Relaxed structures from a DFT study of Sb on Ga's site at the I2 stacking fault on (0001) in GaN (P63mc)

They can include metastable forms and reference structures, such as a clean host or a free molecule. Learned potentials proposed many of the starting structures, and made any amorphous part.

A guest at one site (Ga119N120Sb), relaxed in r2SCAN:
240
Lattice="9.551 -5.5143 0 0 11.0286 0 -1.5918 -0.9191 25.9299" pbc="T T T"
N 4.786 -2.773 1.931
N 7.972 -2.764 1.941
N 0 -0.002 1.93
N 3.192 -0.012 1.938
N 6.384 -0.012 1.924
N 1.604 2.748 1.945
N 4.789 2.753 1.938
N 7.977 2.753 1.931
N 0.01 5.503 1.941
N 3.184 5.512 1.93
N 6.384 5.512 1.928
N 1.6 8.255 1.928
Ga 6.38 -3.683 2.579
Ga 1.585 -0.936 2.551
Ga 4.796 -0.935 2.556
Ga 7.97 -0.928 2.581
Ga 0.01 1.829 2.581
Ga 3.198 1.828 2.574
Ga 6.39 1.825 2.556
Ga 1.603 4.588 2.581
Ga 4.785 4.607 2.551
Ga 7.967 4.587 2.578
Ga 0.011 7.341 2.579
Ga 3.192 7.347 2.578
N 6.389 -3.68 4.53
N 1.566 -0.948 4.487
N 4.808 -0.943 4.497
N 7.973 -0.929 4.534
N 0.02 1.828 4.54
N 3.216 1.817 4.537
N 6.402 1.819 4.497
N 1.609 4.58 4.54
N 4.786 4.629 4.487
N 7.965 4.585 4.532
N 0.012 7.332 4.53
N 3.194 7.349 4.532
Ga 3.182 -0.07 5.083
Ga 4.834 2.79 5.083
Ga 4.793 -2.769 5.173
Ga 7.976 -2.763 5.178
Ga 0.007 -0.013 5.172
Ga 6.376 -0.007 5.162
Ga 1.619 2.739 5.158
Ga 7.976 2.745 5.173
Ga 0.012 5.499 5.178
Ga 3.197 5.511 5.172
Ga 6.381 5.514 5.173
Ga 1.597 8.257 5.173
N 3.127 -0.281 6.977
N 4.989 2.944 6.978
N 4.804 -2.792 7.128
N 7.989 -2.751 7.133
N 0.007 -0.008 7.131
N 6.361 0.002 7.122
N 1.625 2.736 7.14
N 8.002 2.747 7.128
N 0.008 5.482 7.133
N 3.192 5.51 7.131
N 6.416 5.559 7.126
N 1.576 8.204 7.126
Ga 6.4 -3.663 7.781
Ga 1.549 -1.003 7.766
Ga 4.775 -0.96 7.759
Ga 7.957 -0.92 7.774
Sb 3.368 1.73 7.837
Ga 0.003 1.822 7.792
Ga 6.401 1.856 7.759
Ga 1.605 4.598 7.792
Ga 7.965 4.588 7.769
Ga 4.825 4.671 7.766
Ga 0.003 7.314 7.781
Ga 3.191 7.348 7.769
N 6.357 -3.667 9.735
N 1.583 -0.921 9.726
N 4.745 -0.912 9.725
N 7.937 -0.908 9.729
N -0.02 1.849 9.743
N 6.344 1.858 9.725
N 1.571 4.604 9.743
N 4.771 4.601 9.726
N 7.953 4.601 9.725
N -0.015 7.354 9.735
N 3.174 7.351 9.725
N 3.109 1.879 10.027
Ga 4.76 -2.754 10.371
Ga 7.937 -2.744 10.38
Ga -0.007 0.004 10.373
Ga 3.159 -0.015 10.441
Ga 6.34 0.014 10.36
Ga 4.774 2.783 10.441
Ga 7.947 2.766 10.371
Ga -0.025 5.524 10.38
Ga 3.175 5.515 10.373
Ga 6.365 5.522 10.373
Ga 1.582 8.266 10.373
Ga 1.517 2.798 10.47
N 4.759 -2.756 12.327
N 7.938 -2.745 12.333
N -0.009 0.007 12.327
N 6.346 0.011 12.32
N 7.948 2.768 12.327
N -0.023 5.523 12.333
N 3.171 5.515 12.328
N 6.361 5.522 12.327
N 1.58 8.27 12.327
N 3.167 -0.015 12.38
N 1.541 2.784 12.409
N 4.779 2.776 12.38
Ga 7.95 -4.585 12.97
Ga 3.169 -1.851 12.991
Ga 6.345 -1.828 12.968
Ga 1.575 0.928 12.992
Ga 4.761 0.925 12.987
Ga 7.937 0.931 12.968
Ga -0.042 3.698 13.011
Ga 3.165 3.683 12.992
Ga 6.37 3.692 12.992
Ga 1.576 6.433 12.97
Ga 4.765 6.435 12.968
Ga -0.008 9.196 12.968
N 7.951 -4.589 14.923
N 3.172 -1.844 14.939
N 6.352 -1.831 14.922
N 1.579 0.922 14.941
N 4.765 0.923 14.937
N 7.944 0.926 14.922
N 3.173 3.683 14.941
N 6.365 3.686 14.939
N 1.58 6.434 14.923
N 4.766 6.435 14.922
N -0.008 9.195 14.922
N -0.025 3.689 14.954
Ga 6.357 -3.671 15.563
Ga 1.582 -0.918 15.572
Ga 4.762 -0.917 15.572
Ga 7.936 -0.908 15.578
Ga -0.013 1.845 15.575
Ga 3.172 1.843 15.575
Ga 6.357 1.846 15.572
Ga 1.578 4.6 15.575
Ga 4.768 4.6 15.572
Ga 7.956 4.603 15.571
Ga 3.173 7.348 15.571
Ga -0.012 7.356 15.564
N 6.36 -3.674 17.515
N 1.585 -0.918 17.521
N 4.767 -0.918 17.52
N 7.947 -0.914 17.524
N -0.008 1.841 17.523
N 3.176 1.84 17.523
N 6.36 1.841 17.521
N 1.584 4.598 17.523
N 4.77 4.598 17.521
N 7.955 4.599 17.52
N -0.008 7.354 17.515
N 3.176 7.351 17.52
Ga 7.952 -4.592 18.157
Ga 3.176 -1.838 18.156
Ga 6.358 -1.837 18.158
Ga 1.585 0.92 18.158
Ga 4.769 0.921 18.157
Ga 7.952 0.923 18.158
Ga -0.009 3.679 18.156
Ga 3.177 3.679 18.158
Ga 6.362 3.679 18.156
Ga 1.584 6.435 18.158
Ga 4.77 6.435 18.157
Ga -0.006 9.191 18.157
N 7.956 -4.595 20.106
N 3.181 -1.839 20.106
N 6.364 -1.839 20.107
N 1.589 0.918 20.107
N 4.773 0.918 20.107
N 7.957 0.919 20.106
N -0.004 3.676 20.106
N 3.181 3.676 20.107
N 6.365 3.676 20.106
N 1.588 6.433 20.106
N 4.773 6.433 20.105
N -0.003 9.19 20.106
Ga 6.365 -3.677 20.743
Ga 1.589 -0.92 20.744
Ga 4.773 -0.92 20.744
Ga 7.956 -0.92 20.742
Ga -0.003 1.838 20.743
Ga 3.181 1.838 20.743
Ga 6.365 1.838 20.742
Ga 1.589 4.594 20.743
Ga 4.773 4.595 20.742
Ga 7.957 4.595 20.743
Ga -0.003 7.352 20.744
Ga 3.181 7.352 20.742
N 6.37 -3.679 22.691
N 1.593 -0.922 22.693
N 4.777 -0.922 22.693
N 7.961 -0.923 22.691
N 0.002 1.835 22.692
N 3.185 1.835 22.693
N 6.369 1.835 22.691
N 1.593 4.592 22.692
N 4.776 4.593 22.691
N 7.961 4.593 22.692
N 3.186 7.349 22.691
N 0.001 7.35 22.692
Ga 7.962 -4.597 23.33
Ga 3.185 -1.842 23.329
Ga 6.371 -1.842 23.329
Ga 1.593 0.916 23.331
Ga 4.777 0.917 23.329
Ga 7.961 0.915 23.328
Ga 0.001 3.672 23.33
Ga 3.185 3.674 23.33
Ga 6.369 3.673 23.326
Ga 1.594 6.43 23.326
Ga 4.779 6.431 23.328
Ga 0.001 9.188 23.33
N 7.966 -4.598 25.28
N 3.189 -1.845 25.278
N 6.376 -1.845 25.277
N 1.597 0.914 25.281
N 4.782 0.915 25.278
N 7.965 0.91 25.276
N 0.004 3.669 25.279
N 3.189 3.673 25.28
N 6.373 3.671 25.273
N 1.598 6.428 25.273
N 4.784 6.43 25.276
N 0.004 9.185 25.28
Ga 6.375 -3.681 25.92
Ga 1.598 -0.926 25.916
Ga 4.785 -0.926 25.908
Ga 0.006 1.832 25.921
Ga 3.19 1.833 25.916
Ga 6.377 1.834 25.913
Ga -1.586 4.588 25.92
Ga 1.594 4.592 25.912
Ga 4.785 4.592 25.912
Ga 0.006 7.343 25.912
Ga 3.19 7.343 25.913
Ga -1.59 10.106 25.913

A guest at one site (Ga119N120Sb), relaxed in r2SCAN:
240
Lattice="9.551 -5.5143 0 0 11.0286 0 -1.5918 -0.9191 25.9299" pbc="T T T"
N 4.767 -2.773 1.926
N 7.941 -2.761 1.928
N -0.017 -0.011 1.921
N 3.175 -0.012 1.936
N 6.366 -0.002 1.928
N 4.763 2.749 1.943
N 1.578 2.754 1.936
N 7.946 2.751 1.939
N -0.017 5.513 1.926
N 3.182 5.513 1.928
N 6.356 5.504 1.939
N 1.58 8.256 1.928
Ga 4.782 -0.935 2.549
Ga 1.582 4.607 2.549
Ga 6.356 -3.687 2.577
Ga 1.571 -0.934 2.554
Ga 7.951 -0.926 2.576
Ga -0.023 1.826 2.554
Ga 3.168 1.828 2.571
Ga 6.356 1.83 2.579
Ga 4.764 4.589 2.579
Ga 7.947 4.588 2.579
Ga -0.014 7.347 2.577
Ga 3.174 7.348 2.576
N 6.355 -3.695 4.527
N 1.559 -0.942 4.495
N 4.801 -0.947 4.485
N 7.952 -0.929 4.53
N -0.036 1.82 4.495
N 3.15 1.818 4.535
N 6.347 1.829 4.537
N 1.581 4.63 4.485
N 4.758 4.581 4.537
N 7.944 4.586 4.532
N -0.022 7.35 4.527
N 3.172 7.35 4.53
Ga 3.184 -0.069 5.081
Ga 1.533 2.791 5.081
Ga 4.77 -2.771 5.171
Ga 7.942 -2.769 5.171
Ga -0.009 -0.006 5.16
Ga 6.359 -0.012 5.169
Ga 4.747 2.74 5.156
Ga 7.941 2.752 5.175
Ga -0.014 5.515 5.171
Ga 3.17 5.512 5.169
Ga 6.355 5.5 5.175
Ga 1.574 8.261 5.171
N 3.24 -0.281 6.976
N 1.378 2.945 6.976
N 4.791 -2.824 7.124
N 7.916 -2.766 7.126
N 0.006 0.002 7.12
N 6.36 -0.007 7.128
N 4.741 2.736 7.137
N 7.928 2.765 7.131
N 3.174 5.51 7.128
N 6.359 5.482 7.131
N -0.05 5.56 7.124
N 1.563 8.237 7.126
Ga 6.363 -3.714 7.779
Ga 1.592 -0.96 7.757
Ga 4.818 -1.003 7.764
Ga 7.952 -0.926 7.766
Sb 2.998 1.73 7.835
Ga 6.364 1.823 7.79
Ga -0.035 1.857 7.757
Ga 4.761 4.598 7.79
Ga 7.96 4.595 7.772
Ga 1.541 4.672 7.764
Ga 3.175 7.349 7.766
Ga -0.034 7.367 7.778
N 6.381 -3.674 9.733
N 1.622 -0.911 9.723
N 4.784 -0.92 9.724
N 7.964 -0.912 9.723
N 6.386 1.85 9.741
N 0.022 1.859 9.723
N 1.596 4.601 9.724
N 4.796 4.604 9.741
N 7.981 4.607 9.727
N 0.01 7.362 9.733
N 3.193 7.352 9.723
N 3.257 1.88 10.024
Ga 4.785 -2.762 10.371
Ga 7.971 -2.748 10.369
Ga 0.027 0.014 10.358
Ga 3.208 -0.014 10.439
Ga 6.374 0.005 10.371
Ga 1.592 2.784 10.438
Ga 7.981 2.771 10.378
Ga 0.002 5.523 10.371
Ga 3.192 5.516 10.371
Ga 6.391 5.525 10.378
Ga 1.607 8.275 10.369
Ga 4.849 2.799 10.467
N 4.787 -2.758 12.325
N 7.969 -2.746 12.325
N 0.021 0.011 12.318
N 6.375 0.008 12.325
N 7.979 2.771 12.331
N 0.006 5.523 12.325
N 3.195 5.516 12.325
N 6.39 5.524 12.331
N 1.608 8.273 12.325
N 3.2 -0.015 12.378
N 1.588 2.777 12.378
N 4.825 2.785 12.407
Ga 7.98 -4.583 12.966
Ga 3.197 -1.851 12.989
Ga 6.375 -1.832 12.966
Ga 1.606 0.926 12.985
Ga 4.792 0.929 12.99
Ga 7.967 0.93 12.968
Ga -0.003 3.693 12.989
Ga 3.201 3.684 12.99
Ga 6.408 3.699 13.009
Ga 1.602 6.435 12.966
Ga 4.79 6.433 12.968
Ga 0.022 9.201 12.966
N 7.974 -4.587 14.92
N 3.195 -1.843 14.937
N 6.375 -1.833 14.92
N 1.602 0.924 14.934
N 4.788 0.923 14.939
N 7.967 0.927 14.921
N 0.002 3.687 14.937
N 3.194 3.684 14.939
N 1.601 6.436 14.92
N 4.787 6.435 14.921
N 0.015 9.198 14.92
N 6.392 3.689 14.952
Ga 6.378 -3.672 15.561
Ga 1.605 -0.916 15.569
Ga 4.785 -0.917 15.57
Ga 7.962 -0.91 15.569
Ga 0.01 1.846 15.569
Ga 3.194 1.843 15.573
Ga 6.379 1.845 15.573
Ga 1.599 4.601 15.57
Ga 4.788 4.601 15.573
Ga 7.981 4.607 15.575
Ga 3.193 7.349 15.569
Ga 0.01 7.359 15.561
N 6.374 -3.674 17.513
N 1.599 -0.917 17.518
N 4.782 -0.918 17.519
N 7.963 -0.915 17.518
N 0.006 1.842 17.518
N 3.19 1.841 17.521
N 6.375 1.841 17.521
N 1.597 4.599 17.519
N 4.783 4.599 17.521
N 7.971 4.601 17.522
N 0.006 7.356 17.513
N 3.19 7.352 17.518
Ga 7.966 -4.59 18.156
Ga 3.19 -1.837 18.154
Ga 6.373 -1.836 18.155
Ga 1.597 0.921 18.155
Ga 4.782 0.921 18.155
Ga 7.966 0.923 18.155
Ga 0.004 3.68 18.154
Ga 3.189 3.68 18.155
Ga 6.376 3.68 18.154
Ga 1.597 6.436 18.155
Ga 4.783 6.436 18.155
Ga 0.008 9.193 18.156
N 7.961 -4.594 20.105
N 3.186 -1.838 20.103
N 6.369 -1.838 20.104
N 1.594 0.919 20.104
N 4.778 0.919 20.104
N 7.962 0.92 20.103
N 0.002 3.677 20.103
N 3.186 3.677 20.104
N 6.37 3.677 20.104
N 1.594 6.434 20.104
N 4.778 6.434 20.103
N 0.003 9.191 20.105
Ga 6.369 -3.676 20.741
Ga 1.594 -0.919 20.742
Ga 4.777 -0.919 20.741
Ga 7.961 -0.919 20.74
Ga 0.002 1.839 20.742
Ga 3.185 1.838 20.741
Ga 6.369 1.839 20.74
Ga 1.593 4.595 20.741
Ga 4.777 4.595 20.74
Ga 7.961 4.596 20.741
Ga 0.002 7.353 20.741
Ga 3.186 7.353 20.74
N 6.365 -3.679 22.689
N 1.59 -0.921 22.691
N 4.773 -0.92 22.69
N 7.958 -0.921 22.689
N -0.002 1.836 22.691
N 3.181 1.836 22.69
N 6.364 1.836 22.688
N 1.59 4.592 22.69
N 4.773 4.592 22.688
N 7.957 4.593 22.691
N -0.003 7.35 22.689
N 3.182 7.351 22.689
Ga 7.957 -4.597 23.327
Ga 3.182 -1.841 23.328
Ga 6.365 -1.84 23.324
Ga 1.59 0.917 23.329
Ga 4.773 0.918 23.327
Ga 7.955 0.918 23.326
Ga -0.002 3.674 23.328
Ga 3.182 3.673 23.327
Ga 6.363 3.673 23.326
Ga 1.589 6.431 23.324
Ga 4.773 6.429 23.326
Ga -0.002 9.188 23.327
N 7.952 -4.599 25.276
N 3.179 -1.843 25.278
N 6.361 -1.843 25.271
N 1.586 0.915 25.279
N 4.768 0.917 25.277
N 7.95 0.916 25.274
N -0.006 3.673 25.278
N 3.179 3.67 25.277
N 6.358 3.67 25.275
N 1.585 6.429 25.271
N 4.769 6.425 25.274
N -0.006 9.185 25.276
Ga 6.357 -3.679 25.91
Ga 1.585 -0.925 25.914
Ga 4.773 -0.921 25.91
Ga 7.949 -0.921 25.909
Ga -0.008 1.834 25.914
Ga 3.177 1.833 25.919
Ga 6.359 1.834 25.918
Ga 1.589 4.593 25.91
Ga 4.769 4.589 25.918
Ga 7.949 4.589 25.906
Ga -0.007 7.344 25.91
Ga 3.177 7.343 25.909

A guest at one site (Ga119N120Sb), relaxed in r2SCAN:
240
Lattice="9.551 -5.5143 0 0 11.0286 0 -1.5918 -0.9191 25.9299" pbc="T T T"
Ga 4.786 -2.758 0.004
Ga 7.97 -2.749 0.002
Ga 6.374 0.006 0.009
Ga 7.98 2.768 0.01
Ga 0.004 5.524 0.004
Ga 3.192 5.518 0.009
Ga 6.387 5.527 0.01
Ga 1.604 8.277 0.002
Ga 3.206 -0.016 0.073
Ga 1.589 2.785 0.073
Ga 4.849 2.8 0.1
N 4.789 -2.753 1.956
N 7.97 -2.749 1.955
N 0.016 0.01 1.952
N 3.198 -0.017 2.009
N 6.378 0.009 1.962
N 1.584 2.779 2.009
N 4.828 2.788 2.037
N 7.978 2.766 1.96
N 0.01 5.524 1.956
N 3.196 5.52 1.962
N 6.384 5.527 1.96
N 1.604 8.277 1.955
Ga 6.381 -3.667 2.599
Ga 1.596 -0.919 2.615
Ga 4.796 -0.921 2.619
Ga 7.972 -0.913 2.599
Ga 0.002 1.843 2.615
Ga 6.4 1.842 2.629
Ga 3.204 1.851 2.586
Ga 1.6 4.615 2.619
Ga 4.795 4.622 2.629
Ga 7.975 4.605 2.599
Ga 0.015 7.36 2.599
Ga 3.195 7.361 2.599
N 3.195 1.845 4.549
N 6.378 -3.669 4.551
N 1.596 -0.915 4.562
N 4.791 -0.916 4.564
N 7.971 -0.914 4.551
N 0.005 1.841 4.562
N 6.387 1.839 4.572
N 1.602 4.608 4.564
N 4.786 4.612 4.572
N 7.969 4.601 4.551
N 0.011 7.358 4.551
N 3.193 7.361 4.551
Ga 4.785 -2.754 5.195
Ga 7.967 -2.75 5.195
Ga 0.007 0.004 5.198
Ga 3.193 0.008 5.187
Ga 6.381 0.002 5.201
Ga 1.603 2.762 5.187
Ga 4.785 2.763 5.188
Ga 7.974 2.765 5.198
Ga 0.007 5.522 5.195
Ga 3.192 5.526 5.201
Ga 6.381 5.524 5.198
Ga 1.601 8.276 5.195
N 4.781 -2.755 7.144
N 7.964 -2.752 7.143
N 0.005 0.004 7.146
N 3.19 0.004 7.139
N 6.374 0.002 7.148
N 1.598 2.761 7.139
N 4.782 2.761 7.141
N 7.968 2.763 7.145
N 0.004 5.519 7.144
N 3.189 5.52 7.148
N 6.376 5.52 7.145
N 1.598 8.274 7.143
Ga 6.373 -3.672 7.783
Ga 1.599 -0.915 7.779
Ga 4.78 -0.916 7.779
Ga 7.965 -0.916 7.783
Ga 0.006 1.843 7.779
Ga 3.189 1.842 7.777
Ga 6.373 1.843 7.778
Ga 1.596 4.598 7.779
Ga 4.782 4.599 7.778
Ga 7.966 4.6 7.784
Ga 0.006 7.356 7.783
Ga 3.189 7.357 7.783
N 6.369 -3.674 9.731
N 1.594 -0.917 9.729
N 4.777 -0.918 9.729
N 7.961 -0.918 9.731
N 0.002 1.84 9.729
N 3.185 1.839 9.728
N 6.37 1.84 9.728
N 1.593 4.596 9.729
N 4.778 4.597 9.728
N 7.962 4.597 9.732
N 0.002 7.354 9.731
N 3.185 7.354 9.731
Ga 4.777 -2.756 10.365
Ga 7.962 -2.756 10.365
Ga 0.002 0.002 10.365
Ga 3.185 0.002 10.365
Ga 6.368 0.002 10.363
Ga 1.594 2.758 10.365
Ga 4.777 2.758 10.363
Ga 7.961 2.758 10.365
Ga 0.002 5.515 10.365
Ga 3.185 5.515 10.363
Ga 6.369 5.516 10.365
Ga 1.594 8.274 10.365
N 4.773 -2.759 12.316
N 7.958 -2.758 12.316
N -0.002 -0.001 12.317
N 3.181 -0.001 12.317
N 6.364 0 12.315
N 1.59 2.756 12.317
N 4.773 2.756 12.314
N 7.957 2.757 12.316
N -0.003 5.513 12.316
N 3.181 5.512 12.315
N 6.365 5.513 12.316
N 1.59 8.271 12.316
Ga 7.956 -4.596 12.954
Ga 3.181 -1.839 12.955
Ga 6.364 -1.839 12.951
Ga 1.589 0.918 12.956
Ga 4.772 0.919 12.954
Ga 7.955 0.918 12.953
Ga -0.003 3.675 12.955
Ga 3.182 3.674 12.954
Ga 6.363 3.674 12.953
Ga 1.589 6.432 12.951
Ga 4.772 6.431 12.953
Ga -0.002 9.189 12.954
N 7.952 -4.598 14.905
N 3.178 -1.842 14.907
N 6.361 -1.842 14.9
N 1.585 0.916 14.908
N 4.768 0.918 14.906
N 7.95 0.917 14.903
N -0.006 3.674 14.907
N 3.179 3.671 14.906
N 6.358 3.671 14.903
N 1.585 6.43 14.9
N 4.769 6.427 14.903
N -0.006 9.186 14.905
Ga 6.357 -3.678 15.541
Ga 1.585 -0.924 15.545
Ga 4.772 -0.92 15.541
Ga 7.949 -0.92 15.541
Ga -0.008 1.835 15.545
Ga 3.177 1.834 15.55
Ga 6.359 1.835 15.549
Ga 1.589 4.594 15.541
Ga 4.769 4.59 15.549
Ga 7.949 4.59 15.537
Ga -0.007 7.345 15.541
Ga 3.177 7.345 15.541
N 6.349 -3.678 17.489
N 1.583 -0.929 17.497
N 4.774 -0.92 17.488
N 7.942 -0.919 17.488
N -0.014 1.836 17.497
N 3.172 1.832 17.503
N 6.354 1.834 17.5
N 1.59 4.595 17.488
N 4.765 4.587 17.5
N 7.942 4.586 17.482
N -0.012 7.338 17.489
N 3.175 7.338 17.488
Ga 7.936 -4.606 18.114
Ga 3.19 -1.853 18.11
Ga 6.359 -1.844 18.137
Ga 1.577 0.911 18.131
Ga 4.765 0.912 18.139
Ga 7.946 0.914 18.138
Ga -0.01 3.689 18.11
Ga 3.172 3.672 18.139
Ga 6.355 3.67 18.14
Ga 1.582 6.43 18.137
Ga 4.764 6.425 18.138
Ga -0.022 9.176 18.114
N 3.208 -1.864 20.047
N -0.011 3.711 20.047
N 7.923 -4.612 20.056
N 6.36 -1.847 20.091
N 1.56 0.901 20.095
N 4.757 0.911 20.096
N 7.938 0.917 20.089
N 3.167 3.665 20.096
N 6.352 3.668 20.092
N 1.581 6.432 20.091
N 4.763 6.416 20.089
N -0.033 9.169 20.056
Ga 1.591 -0.985 20.64
Ga -0.058 1.871 20.64
Ga 6.35 -3.686 20.731
Ga 4.767 -0.93 20.73
Ga 7.945 -0.918 20.732
Ga 3.159 1.824 20.713
Ga 6.35 1.834 20.736
Ga 1.578 4.594 20.73
Ga 4.763 4.583 20.736
Ga 7.949 4.59 20.721
Ga -0.017 7.343 20.731
Ga 3.177 7.34 20.732
N 1.641 -1.188 22.536
N -0.209 2.016 22.537
N 6.324 -3.683 22.687
N 4.767 -0.925 22.689
N 7.912 -0.876 22.685
N 3.16 1.825 22.691
N 6.34 1.846 22.692
N 1.582 4.592 22.689
N 4.768 4.568 22.692
N 7.964 4.599 22.681
N -0.028 7.319 22.687
N 3.196 7.291 22.685
Ga 7.922 -4.577 23.318
Ga 3.221 -1.916 23.324
Ga 6.36 -1.843 23.33
Ga 7.928 0.932 23.339
Ga -0.049 3.748 23.325
Ga 6.368 3.677 23.334
Ga 1.583 6.43 23.33
Ga 4.771 6.4 23.339
Ga -0.003 9.15 23.318
Sb 1.419 0.82 23.398
Ga 4.775 0.906 23.35
Ga 3.171 3.683 23.35
N 7.98 -4.576 25.283
N 3.192 -1.836 25.285
N 6.373 -1.83 25.287
N 4.793 0.93 25.301
N 7.969 0.929 25.292
N 0.005 3.683 25.285
N 3.201 3.686 25.301
N 6.386 3.687 25.289
N 1.601 6.435 25.287
N 4.788 6.438 25.292
N 0.027 9.2 25.283
N 1.66 0.959 25.617
Ga -1.568 -0.905 25.925
